Relaxed structures: P42/mnm V8N(100) on R-3m KNdTe2(10-11)

3 cells of V8N(100) on 2 of KNdTe2(10-11), with [001] along [01-1-1]; the film is strained by +2.8% and −4.3% in the plane and +0.8% along its normal. The learned potential PET-MAD placed the film on the substrate, for up to three pairs of terminations. DFT then relaxed up to 6 Å on each side of the interface, with the rest of the substrate held and the rest of the film rigid, and the same atoms of each slab alone.

The interface (12 K, 9 N, 12 Nd, 24 Te and 72 V atoms), relaxed in r2SCAN+rVV10:
129
Lattice="-2.2978 8.223 0 -9.1912 0 0 0 0 50.4" pbc="T T F"
K -6.917 4.517 7.224
Te -4.617 6.844 8.003
Te -9.173 6.899 7.974
Nd -9.213 0.296 9.225
Nd -4.58 0.348 9.28
Te -6.915 2.466 10.096
Te -2.284 2.413 10.151
K -9.227 4.95 11.009
K -4.563 4.934 11.019
Te -6.905 7.367 12.161
Te -2.293 7.377 12.151
Nd -6.893 1.222 13.133
Nd -2.298 1.222 13.133
Te -9.191 3.185 14.156
Te -4.596 3.185 14.156
K -6.893 5.655 15.097
K -2.298 5.655 15.097
Te -9.191 8.125 16.037
Te -4.596 8.125 16.037
Nd -9.191 1.864 17.061
Nd -4.596 1.864 17.061
Te -6.893 3.827 18.084
Te -2.298 3.827 18.084
K -9.191 6.297 19.025
K -4.596 6.297 19.025
Te -9.191 0.544 19.965
Te -4.596 0.544 19.965
Nd -6.893 2.506 20.989
Nd -2.298 2.506 20.989
Te -9.191 4.469 22.012
Te -4.596 4.469 22.012
K -6.893 6.939 22.953
K -2.298 6.939 22.953
Te -6.893 1.186 23.893
Te -2.298 1.186 23.893
Nd -9.191 3.148 24.916
Nd -4.596 3.148 24.916
Te -2.275 4.902 26.085
Te -6.934 4.995 26.18
K -9.332 7.463 26.719
K -4.478 7.477 26.711
Te -4.792 1.764 27.607
Te -9.15 1.283 28.399
Nd -2.39 3.127 29.013
K -6.836 7.393 29.245
Nd -6.994 3.372 29.325
Te -9.378 5.45 29.684
Te -4.111 5.736 29.784
V -9.406 1.193 31.421
V -1.836 6.5 31.556
V -10.103 3.712 31.689
V -2.488 1.77 32.011
V -3.285 4.449 32.007
V -5.73 5.134 32.045
V -4.116 7.317 31.951
V -4.887 2.373 32.066
V -8.17 5.81 32.144
V -6.614 0.365 32.217
V -6.426 7.896 32.209
V -7.326 3.092 32.305
N -8.171 1.385 32.898
N -9.687 6.879 32.895
N -8.854 4.154 33.02
V -11.038 7.971 33.93
V -9.454 2.467 34.018
V -10.242 5.245 33.999
V -3.571 5.89 34.018
V -2.035 0.414 34.068
V -2.783 3.144 34.073
V -4.459 1.101 34.2
V -5.213 3.83 34.172
V -5.986 6.572 34.188
V -6.849 1.783 34.392
V -7.585 4.574 34.428
V -8.391 7.288 34.364
V -2.973 4.558 36.048
V -3.731 7.287 36.048
V -2.198 1.817 36.059
V -9.063 1.075 36.242
V -9.834 3.826 36.282
V -10.605 6.561 36.252
V -6.65 0.404 36.391
V -4.864 2.49 36.408
V -7.417 3.136 36.404
V -5.624 5.231 36.401
V -8.19 5.9 36.396
V -6.397 7.97 36.405
N -3.508 1.409 37.407
N -4.274 4.15 37.407
N -5.04 6.891 37.407
V -2.16 0.323 38.407
V -9.566 2.424 38.406
V -2.926 3.064 38.407
V -10.332 5.165 38.406
V -3.692 5.805 38.407
V -11.098 7.906 38.406
V -7.144 1.735 38.523
V -7.91 4.476 38.523
V -8.676 7.217 38.523
V -4.825 0.994 38.74
V -5.59 3.735 38.74
V -6.356 6.476 38.74
V -9.363 1.019 40.426
V -10.129 3.76 40.426
V -10.895 6.501 40.426
V -2.561 1.743 40.623
V -3.327 4.484 40.623
V -4.093 7.225 40.623
V -5.007 2.427 40.718
V -5.773 5.168 40.718
V -6.539 7.909 40.718
V -6.749 0.336 40.785
V -7.515 3.077 40.785
V -8.281 5.818 40.785
N -8.033 1.439 41.887
N -8.799 4.18 41.887
N -9.565 6.921 41.887
V -9.609 2.456 42.503
V -10.375 5.197 42.503
V -11.141 7.938 42.503
V -2.117 0.422 42.656
V -2.883 3.163 42.656
V -3.649 5.904 42.656
V -4.54 1.095 42.755
V -5.306 3.836 42.755
V -6.072 6.577 42.755
V -6.674 1.859 43.157
V -7.44 4.6 43.157
V -8.206 7.341 43.157

The strained slab of P42/mnm V8N(100) alone (9 N and 72 V atoms), relaxed in r2SCAN+rVV10:
81
Lattice="-2.2978 8.223 0 -9.1912 0 0 0 0 25.6" pbc="T T F"
V -0.298 1.048 7.019
V -1.064 3.789 7.019
V -1.83 6.53 7.019
V -2.529 1.774 7.424
V -3.295 4.515 7.424
V -4.061 7.256 7.424
V -4.881 2.423 7.472
V -5.647 5.163 7.472
V -6.413 7.904 7.472
V -6.564 0.394 7.644
V -7.33 3.135 7.644
V -8.096 5.876 7.644
N -8.152 1.411 8.296
N -8.918 4.152 8.296
N -9.684 6.893 8.296
V -9.473 2.506 9.391
V -10.238 5.247 9.391
V -11.004 7.988 9.391
V -2.022 0.425 9.461
V -2.788 3.166 9.461
V -3.554 5.907 9.461
V -4.445 1.111 9.577
V -5.211 3.851 9.577
V -5.977 6.592 9.577
V -6.847 1.826 9.76
V -7.613 4.567 9.76
V -8.379 7.308 9.76
V -2.198 1.826 11.452
V -2.964 4.567 11.452
V -3.73 7.308 11.452
V -9.056 1.092 11.655
V -9.822 3.833 11.655
V -10.588 6.574 11.655
V -6.645 0.426 11.777
V -4.858 2.51 11.799
V -7.411 3.167 11.777
V -5.624 5.25 11.799
V -8.177 5.908 11.777
V -6.39 7.992 11.799
N -3.505 1.426 12.804
N -4.271 4.167 12.804
N -5.037 6.908 12.804
V -2.157 0.34 13.804
V -9.564 2.441 13.803
V -2.923 3.081 13.804
V -10.33 5.182 13.803
V -3.689 5.822 13.804
V -11.096 7.923 13.803
V -7.142 1.752 13.921
V -7.908 4.493 13.921
V -8.674 7.234 13.921
V -4.822 1.011 14.138
V -5.588 3.752 14.138
V -6.354 6.493 14.138
V -9.361 1.036 15.824
V -10.127 3.777 15.824
V -10.893 6.518 15.824
V -2.558 1.76 16.02
V -3.324 4.501 16.02
V -4.09 7.242 16.02
V -5.004 2.444 16.116
V -5.77 5.185 16.116
V -6.536 7.926 16.116
V -6.747 0.353 16.182
V -7.513 3.094 16.182
V -8.278 5.835 16.182
N -8.031 1.456 17.285
N -8.797 4.197 17.285
N -9.563 6.938 17.285
V -9.607 2.473 17.901
V -10.372 5.214 17.901
V -11.139 7.955 17.901
V -2.114 0.439 18.053
V -2.88 3.18 18.053
V -3.646 5.921 18.053
V -4.537 1.112 18.153
V -5.303 3.853 18.153
V -6.069 6.594 18.153
V -6.672 1.876 18.554
V -7.438 4.617 18.554
V -8.203 7.358 18.554

The interface (12 K, 9 N, 12 Nd, 24 Te and 72 V atoms), relaxed in r2SCAN+rVV10:
129
Lattice="-2.2978 8.223 0 -9.1912 0 0 0 0 50.4" pbc="T T F"
K -6.917 4.517 6.921
Te -4.617 6.844 7.7
Te -9.173 6.899 7.671
Nd -9.213 0.296 8.922
Nd -4.58 0.348 8.977
Te -2.284 2.413 9.848
Te -6.915 2.466 9.793
K -9.227 4.95 10.706
K -4.563 4.934 10.716
Te -2.293 7.377 11.848
Te -6.905 7.367 11.859
Nd -6.893 1.222 12.83
Nd -2.298 1.222 12.83
Te -9.191 3.185 13.854
Te -4.596 3.185 13.854
K -6.893 5.655 14.794
K -2.298 5.655 14.794
Te -9.191 8.125 15.735
Te -4.596 8.125 15.735
Nd -9.191 1.864 16.758
Nd -4.596 1.864 16.758
Te -6.893 3.827 17.782
Te -2.298 3.827 17.782
K -9.191 6.297 18.722
K -4.596 6.297 18.722
Te -9.191 0.544 19.662
Te -4.596 0.544 19.662
Nd -6.893 2.506 20.686
Nd -2.298 2.506 20.686
Te -9.191 4.469 21.709
Te -4.596 4.469 21.709
K -6.893 6.939 22.65
K -2.298 6.939 22.65
Te -6.893 1.186 23.59
Te -2.298 1.186 23.59
Nd -9.191 3.148 24.614
Nd -4.596 3.148 24.614
Te -2.262 5.055 25.612
Te -6.937 4.992 25.762
K -4.564 7.624 26.407
K -9.225 7.485 26.484
Te -4.687 1.821 27.449
Te -9.066 1.488 28.091
Nd -2.297 3.527 28.437
Te -4.519 5.703 29.048
K -7.242 7.738 29.537
Nd -6.79 3.251 29.575
Te -9.139 5.361 30.066
V -0.665 0.993 30.807
V -2.38 6.186 31.046
V -3.223 1.785 31.229
V -1.418 3.351 31.23
V -4.417 7.374 31.178
V -3.964 4.343 31.287
V -7.717 1.529 32.513
V -9.192 6.976 32.518
V -8.404 4.233 32.552
V -5.334 0.844 32.837
V -6.031 3.502 32.865
V -6.775 6.301 32.87
V -2.866 0.205 33.141
V -4.375 5.71 33.149
V -2.595 7.704 33.107
V -1.127 2.206 33.232
V -3.586 2.936 33.242
V -1.898 4.962 33.215
N -8.803 1.164 34.023
N -9.577 3.902 34.03
N -10.338 6.652 34.011
V -7.465 0.084 35.008
V -5.757 2.158 35.015
V -8.217 2.823 35.011
V -6.515 4.913 34.998
V -8.99 5.569 35.006
V -7.297 7.642 34.992
V -3.324 1.474 35.203
V -4.086 4.251 35.231
V -4.852 6.981 35.186
V -0.923 0.77 35.416
V -1.692 3.527 35.443
V -2.458 6.272 35.419
V -5.554 0.769 37.047
V -6.32 3.51 37.047
V -7.086 6.251 37.047
V -7.875 1.501 37.293
V -8.641 4.242 37.293
V -9.407 6.983 37.293
V -2.9 0.1 37.407
V -1.115 2.197 37.407
V -3.666 2.841 37.407
V -1.881 4.938 37.407
V -4.432 5.582 37.407
V -2.647 7.679 37.407
N -4.248 1.185 38.406
N -5.014 3.926 38.406
N -5.78 6.667 38.406
V -7.421 0.172 39.384
V -5.623 2.263 39.365
V -8.187 2.913 39.384
V -6.389 5.004 39.365
V -8.953 5.654 39.384
V -7.155 7.745 39.365
V -0.654 0.856 39.54
V -1.42 3.597 39.54
V -2.186 6.338 39.54
V -2.965 1.588 39.79
V -3.731 4.329 39.79
V -4.497 7.07 39.79
V -7.625 1.588 41.374
V -8.391 4.329 41.374
V -9.157 7.07 41.374
V -5.261 0.842 41.538
V -6.027 3.583 41.538
V -6.792 6.324 41.538
V -2.823 0.163 41.781
V -0.955 2.305 41.784
V -3.589 2.904 41.781
V -1.721 5.046 41.784
V -4.355 5.645 41.781
V -2.487 7.787 41.784
N -8.959 1.175 42.888
N -9.725 3.916 42.888
N -10.491 6.657 42.888
V -7.355 0.167 43.411
V -8.121 2.908 43.411
V -8.887 5.649 43.411
V -5.66 2.158 43.454
V -6.426 4.899 43.454
V -7.192 7.64 43.454

The strained slab of P42/mnm V8N(100) alone (9 N and 72 V atoms), relaxed in r2SCAN+rVV10:
81
Lattice="-2.2978 8.223 0 -9.1912 0 0 0 0 25.6" pbc="T T F"
V -0.859 0.974 6.581
V -1.625 3.714 6.582
V -2.39 6.456 6.582
V -3.01 1.541 6.666
V -3.777 4.281 6.668
V -4.542 7.023 6.667
V -7.596 1.487 8.108
V -8.362 4.229 8.108
V -9.128 6.969 8.108
V -5.252 0.807 8.397
V -6.017 3.547 8.397
V -6.784 6.288 8.397
V -2.8 0.174 8.613
V -3.565 2.915 8.614
V -4.331 5.656 8.614
V -1.113 2.204 8.659
V -1.879 4.945 8.659
V -2.645 7.686 8.659
N -8.798 1.175 9.53
N -9.564 3.916 9.531
N -10.33 6.657 9.531
V -7.434 0.085 10.508
V -5.732 2.176 10.519
V -8.2 2.826 10.508
V -6.498 4.917 10.519
V -8.965 5.567 10.508
V -7.264 7.658 10.519
V -3.305 1.51 10.7
V -4.071 4.252 10.7
V -4.837 6.993 10.7
V -0.91 0.776 10.914
V -1.676 3.517 10.914
V -2.442 6.258 10.914
V -5.543 0.77 12.555
V -6.309 3.511 12.555
V -7.075 6.252 12.555
V -7.865 1.502 12.8
V -8.631 4.243 12.8
V -9.397 6.984 12.8
V -2.889 0.101 12.914
V -1.105 2.198 12.914
V -3.655 2.842 12.914
V -1.871 4.939 12.914
V -4.421 5.583 12.914
V -2.637 7.68 12.914
N -4.237 1.187 13.914
N -5.003 3.928 13.914
N -5.769 6.669 13.914
V -7.411 0.173 14.891
V -5.613 2.264 14.872
V -8.177 2.914 14.891
V -6.379 5.005 14.872
V -8.943 5.655 14.891
V -7.145 7.746 14.872
V -0.643 0.858 15.047
V -1.409 3.599 15.047
V -2.175 6.34 15.047
V -2.955 1.589 15.297
V -3.721 4.33 15.297
V -4.487 7.071 15.297
V -7.614 1.589 16.882
V -8.38 4.33 16.882
V -9.146 7.072 16.882
V -5.25 0.843 17.046
V -6.016 3.584 17.046
V -6.782 6.325 17.046
V -2.812 0.164 17.288
V -0.945 2.306 17.292
V -3.578 2.905 17.288
V -1.71 5.047 17.292
V -4.344 5.646 17.288
V -2.476 7.788 17.292
N -8.949 1.176 18.395
N -9.714 3.917 18.395
N -10.48 6.658 18.395
V -7.344 0.168 18.919
V -8.11 2.909 18.919
V -8.876 5.65 18.919
V -5.649 2.159 18.962
V -6.415 4.9 18.962
V -7.181 7.641 18.962

The interface (12 K, 9 N, 12 Nd, 24 Te and 72 V atoms), relaxed in r2SCAN+rVV10:
129
Lattice="-2.2978 8.223 0 -9.1912 0 0 0 0 50.4" pbc="T T F"
K -6.917 4.517 7.005
Te -4.617 6.844 7.784
Te -9.173 6.899 7.755
Nd -9.213 0.296 9.006
Nd -4.58 0.348 9.06
Te -2.284 2.413 9.931
Te -6.915 2.466 9.877
K -9.227 4.95 10.79
K -4.563 4.934 10.8
Te -6.905 7.367 11.942
Te -2.293 7.377 11.932
Nd -6.893 1.222 12.914
Nd -2.298 1.222 12.914
Te -9.191 3.185 13.937
Te -4.596 3.185 13.937
K -6.893 5.655 14.878
K -2.298 5.655 14.878
Te -9.191 8.125 15.818
Te -4.596 8.125 15.818
Nd -9.191 1.864 16.842
Nd -4.596 1.864 16.842
Te -6.893 3.827 17.865
Te -2.298 3.827 17.865
K -9.191 6.297 18.805
K -4.596 6.297 18.805
Te -9.191 0.544 19.746
Te -4.596 0.544 19.746
Nd -6.893 2.506 20.769
Nd -2.298 2.506 20.769
Te -9.191 4.469 21.793
Te -4.596 4.469 21.793
K -6.893 6.939 22.733
K -2.298 6.939 22.733
Te -6.893 1.186 23.674
Te -2.298 1.186 23.674
Nd -9.191 3.148 24.697
Nd -4.596 3.148 24.697
Te -2.288 5.085 25.583
Te -6.94 4.988 25.908
K -4.7 7.772 26.426
K -9.228 7.469 26.481
Te -4.729 1.794 27.63
Te -9.094 1.67 27.944
Nd -2.33 3.566 28.387
Te -4.353 5.848 28.836
Nd -6.816 3.867 29.378
K -6.643 0.295 29.706
Te -9.38 5.472 30.19
V -1.236 0.772 30.751
V -3.685 1.541 30.917
V -2.671 6.149 31.001
V -5.31 7.048 30.982
V -1.767 3.336 31.066
V -4.344 4.265 31.054
N -5.309 2.572 31.464
N -6.081 5.238 31.516
N -6.849 8.057 31.519
V -8.361 1.601 32.602
V -9.033 4.237 32.642
V -7.299 6.414 32.597
V -9.936 7.129 32.634
V -5.721 0.969 32.665
V -6.472 3.672 32.691
V -1.582 2.166 32.939
V -3.14 7.717 32.869
V -3.21 0.213 33.045
V -2.354 4.938 32.957
V -4.743 5.721 33.039
V -3.959 2.933 33.063
V -7.761 0.226 34.67
V -8.518 2.93 34.689
V -9.304 5.7 34.652
V -6.188 2.236 34.926
V -6.986 4.97 34.906
V -7.741 7.71 34.902
V -3.787 1.547 35.049
V -1.239 0.88 35.1
V -2.009 3.628 35.112
V -4.561 4.3 35.052
V -2.772 6.373 35.096
V -5.329 7.037 35.051
N -10.573 5.3 36.05
N -9.816 2.553 36.056
N -11.341 8.039 36.051
V -5.915 0.834 37.045
V -8.466 1.474 37.047
V -6.681 3.575 37.045
V -9.232 4.215 37.047
V -7.447 6.316 37.045
V -9.998 6.956 37.047
V -3.481 0.135 37.162
V -4.247 2.876 37.162
V -5.013 5.617 37.162
V -1.925 2.138 37.408
V -2.691 4.879 37.408
V -3.457 7.62 37.408
V -6.501 2.152 39.04
V -7.267 4.893 39.04
V -8.033 7.634 39.04
V -8.12 0.14 39.257
V -8.886 2.881 39.257
V -9.652 5.622 39.257
V -1.368 0.814 39.443
V -3.855 1.47 39.409
V -2.134 3.555 39.443
V -4.621 4.211 39.409
V -2.9 6.296 39.443
V -5.387 6.952 39.409
N -5.165 2.574 40.407
N -5.931 5.315 40.407
N -6.697 8.056 40.407
V -5.917 0.864 41.301
V -8.39 1.575 41.316
V -6.683 3.605 41.301
V -9.156 4.317 41.316
V -7.449 6.346 41.301
V -9.922 7.058 41.316
V -1.675 2.203 41.536
V -2.441 4.944 41.536
V -3.207 7.685 41.536
V -3.253 0.168 41.882
V -4.019 2.909 41.882
V -4.785 5.65 41.882
V -7.931 0.247 43.248
V -8.697 2.989 43.248
V -9.463 5.729 43.248
V -6.402 2.244 43.317
V -7.168 4.985 43.317
V -7.934 7.726 43.317

The strained slab of P42/mnm V8N(100) alone (9 N and 72 V atoms), relaxed in r2SCAN+rVV10:
81
Lattice="-2.2978 8.223 0 -9.1912 0 0 0 0 25.6" pbc="T T F"
V -1.31 0.769 6.643
V -2.076 3.51 6.643
V -2.842 6.251 6.643
V -3.763 1.569 6.657
V -4.528 4.309 6.657
V -5.294 7.05 6.657
N -5.371 2.575 7.196
N -6.136 5.316 7.196
N -6.902 8.056 7.196
V -5.798 0.97 8.29
V -8.385 1.601 8.287
V -6.564 3.711 8.29
V -9.151 4.342 8.287
V -7.33 6.452 8.29
V -9.917 7.083 8.287
V -1.65 2.246 8.557
V -2.416 4.987 8.557
V -3.182 7.728 8.557
V -3.259 0.263 8.707
V -4.025 3.004 8.707
V -4.791 5.745 8.707
V -7.818 0.243 10.291
V -8.584 2.984 10.291
V -9.35 5.725 10.291
V -6.258 2.262 10.56
V -7.024 5.003 10.56
V -7.79 7.744 10.56
V -1.283 0.917 10.744
V -3.845 1.587 10.709
V -2.049 3.658 10.744
V -4.611 4.328 10.709
V -2.815 6.399 10.744
V -5.377 7.069 10.709
N -9.857 2.589 11.691
N -10.623 5.33 11.691
N -11.389 8.071 11.691
V -5.963 0.865 12.686
V -8.514 1.505 12.687
V -6.729 3.606 12.686
V -9.28 4.246 12.687
V -7.495 6.347 12.686
V -10.046 6.987 12.687
V -3.529 0.166 12.802
V -4.295 2.907 12.802
V -5.061 5.648 12.802
V -1.973 2.169 13.048
V -2.739 4.91 13.048
V -3.505 7.651 13.048
V -6.549 2.183 14.681
V -7.315 4.924 14.681
V -8.081 7.665 14.681
V -8.168 0.171 14.897
V -8.934 2.912 14.897
V -9.7 5.652 14.897
V -3.903 1.501 15.049
V -4.669 4.242 15.049
V -5.435 6.983 15.049
V -1.416 0.845 15.084
V -2.182 3.586 15.084
V -2.948 6.327 15.084
N -5.213 2.605 16.048
N -5.979 5.346 16.048
N -6.745 8.087 16.048
V -5.965 0.895 16.942
V -6.731 3.636 16.942
V -7.497 6.377 16.942
V -8.438 1.607 16.957
V -9.204 4.348 16.957
V -9.97 7.088 16.957
V -1.723 2.234 17.176
V -2.489 4.975 17.176
V -3.255 7.716 17.176
V -3.301 0.199 17.523
V -4.067 2.94 17.523
V -4.833 5.681 17.523
V -7.979 0.279 18.888
V -8.745 3.019 18.888
V -9.511 5.76 18.888
V -6.45 2.275 18.957
V -7.216 5.016 18.957
V -7.982 7.757 18.957
